Relaxed structures from a DFT study of WSi2 (I4/mmm); C11b structure, in hydrostatic tension

They can include metastable forms, forms that only their symmetry keeps from distorting, and reference structures, such as a clean host or a free molecule. Many lattices were held, and may come from another functional.

The crystal (WSi2), relaxed in r2SCAN with its hydrostatic tensile strain held at 0.8%:
{"group": "I4/mmm", "cell": {"a": 3.238, "c": 7.852}, "sites": [["Si", "4e", 0, 0, 0.3353], ["W", "2a", 0, 0, 0]]}

The crystal (WSi2), relaxed in r2SCAN with its hydrostatic tensile strain held at 2%:
{"group": "I4/mmm", "cell": {"a": 3.28, "c": 7.931}, "sites": [["Si", "4e", 0, 0, 0.3359], ["W", "2a", 0, 0, 0]]}

The crystal (WSi2), relaxed in r2SCAN with its hydrostatic tensile strain held at 4%:
{"group": "I4/mmm", "cell": {"a": 3.349, "c": 8.065}, "sites": [["Si", "4e", 0, 0, 0.3373], ["W", "2a", 0, 0, 0]]}

The crystal (WSi2), relaxed in r2SCAN with its hydrostatic tensile strain held at 6%:
{"group": "I4/mmm", "cell": {"a": 3.417, "c": 8.203}, "sites": [["Si", "4e", 0, 0, 0.3387], ["W", "2a", 0, 0, 0]]}

The crystal (WSi2), relaxed in r2SCAN with its hydrostatic tensile strain held at 8%:
{"group": "I4/mmm", "cell": {"a": 3.483, "c": 8.348}, "sites": [["Si", "4e", 0, 0, 0.3405], ["W", "2a", 0, 0, 0]]}

The crystal (WSi2), relaxed in r2SCAN with its hydrostatic tensile strain held at 10%:
{"group": "I4/mmm", "cell": {"a": 3.547, "c": 8.505}, "sites": [["Si", "4e", 0, 0, 0.3427], ["W", "2a", 0, 0, 0]]}

The crystal (WSi2), relaxed in r2SCAN with its hydrostatic tensile strain held at 14%:
{"group": "I4/mmm", "cell": {"a": 3.606, "c": 9.157}, "sites": [["Si", "4e", 0, 0, 0.3551], ["W", "2a", 0, 0, 0]]}

The crystal (WSi2), relaxed in r2SCAN with its hydrostatic tensile strain held at 12%:
{"group": "I4/mmm", "cell": {"a": 3.596, "c": 8.738}, "sites": [["Si", "4e", 0, 0, 0.3468], ["W", "2a", 0, 0, 0]]}

The crystal (WSi2), relaxed in PBEsol with its hydrostatic tensile strain held at 0.8%:
{"group": "I4/mmm", "cell": {"a": 3.231, "c": 7.87}, "sites": [["Si", "4e", 0, 0, 0.3349], ["W", "2a", 0, 0, 0]]}

The crystal (WSi2), relaxed in PBEsol with its hydrostatic tensile strain held at 2%:
{"group": "I4/mmm", "cell": {"a": 3.272, "c": 7.95}, "sites": [["Si", "4e", 0, 0, 0.3355], ["W", "2a", 0, 0, 0]]}

The crystal (WSi2), relaxed in PBEsol with its hydrostatic tensile strain held at 4%:
{"group": "I4/mmm", "cell": {"a": 3.34, "c": 8.088}, "sites": [["Si", "4e", 0, 0, 0.3367], ["W", "2a", 0, 0, 0]]}

The crystal (WSi2), relaxed in PBEsol with its hydrostatic tensile strain held at 6%:
{"group": "I4/mmm", "cell": {"a": 3.407, "c": 8.231}, "sites": [["Si", "4e", 0, 0, 0.338], ["W", "2a", 0, 0, 0]]}

The crystal (WSi2), relaxed in PBEsol with its hydrostatic tensile strain held at 8%:
{"group": "I4/mmm", "cell": {"a": 3.472, "c": 8.381}, "sites": [["Si", "4e", 0, 0, 0.3396], ["W", "2a", 0, 0, 0]]}

The crystal (WSi2), relaxed in PBEsol with its hydrostatic tensile strain held at 10%:
{"group": "I4/mmm", "cell": {"a": 3.535, "c": 8.542}, "sites": [["Si", "4e", 0, 0, 0.3415], ["W", "2a", 0, 0, 0]]}

The crystal (WSi2), relaxed in PBEsol with its hydrostatic tensile strain held at 14%:
{"group": "I4/mmm", "cell": {"a": 3.595, "c": 9.19}, "sites": [["Si", "4e", 0, 0, 0.3531], ["W", "2a", 0, 0, 0]]}

The crystal (WSi2), relaxed in PBEsol with its hydrostatic tensile strain held at 12%:
{"group": "I4/mmm", "cell": {"a": 3.584, "c": 8.775}, "sites": [["Si", "4e", 0, 0, 0.3452], ["W", "2a", 0, 0, 0]]}

The crystal (WSi2), relaxed in RPBE with its hydrostatic tensile strain held at 0.8%:
{"group": "I4/mmm", "cell": {"a": 3.269, "c": 7.944}, "sites": [["Si", "4e", 0, 0, 0.3349], ["W", "2a", 0, 0, 0]]}

The crystal (WSi2), relaxed in RPBE with its hydrostatic tensile strain held at 2%:
{"group": "I4/mmm", "cell": {"a": 3.31, "c": 8.025}, "sites": [["Si", "4e", 0, 0, 0.3356], ["W", "2a", 0, 0, 0]]}

The crystal (WSi2), relaxed in RPBE with its hydrostatic tensile strain held at 4%:
{"group": "I4/mmm", "cell": {"a": 3.379, "c": 8.165}, "sites": [["Si", "4e", 0, 0, 0.3367], ["W", "2a", 0, 0, 0]]}

The crystal (WSi2), relaxed in RPBE with its hydrostatic tensile strain held at 6%:
{"group": "I4/mmm", "cell": {"a": 3.447, "c": 8.309}, "sites": [["Si", "4e", 0, 0, 0.3381], ["W", "2a", 0, 0, 0]]}

The crystal (WSi2), relaxed in RPBE with its hydrostatic tensile strain held at 8%:
{"group": "I4/mmm", "cell": {"a": 3.513, "c": 8.46}, "sites": [["Si", "4e", 0, 0, 0.3398], ["W", "2a", 0, 0, 0]]}

The crystal (WSi2), relaxed in RPBE with its hydrostatic tensile strain held at 10%:
{"group": "I4/mmm", "cell": {"a": 3.576, "c": 8.624}, "sites": [["Si", "4e", 0, 0, 0.3418], ["W", "2a", 0, 0, 0]]}

The crystal (WSi2), relaxed in RPBE with its hydrostatic tensile strain held at 14%:
{"group": "I4/mmm", "cell": {"a": 3.301, "c": 10.913}, "sites": [["Si", "4e", 0, 0, 0.3812], ["W", "2a", 0, 0, 0]]}

The crystal (WSi2), relaxed in RPBE with its hydrostatic tensile strain held at 13%:
{"group": "I4/mmm", "cell": {"a": 3.642, "c": 9.014}, "sites": [["Si", "4e", 0, 0, 0.3486], ["W", "2a", 0, 0, 0]]}

The crystal (WSi2), relaxed in RPBE with its hydrostatic tensile strain held at 12%:
{"group": "I4/mmm", "cell": {"a": 3.623, "c": 8.868}, "sites": [["Si", "4e", 0, 0, 0.3459], ["W", "2a", 0, 0, 0]]}
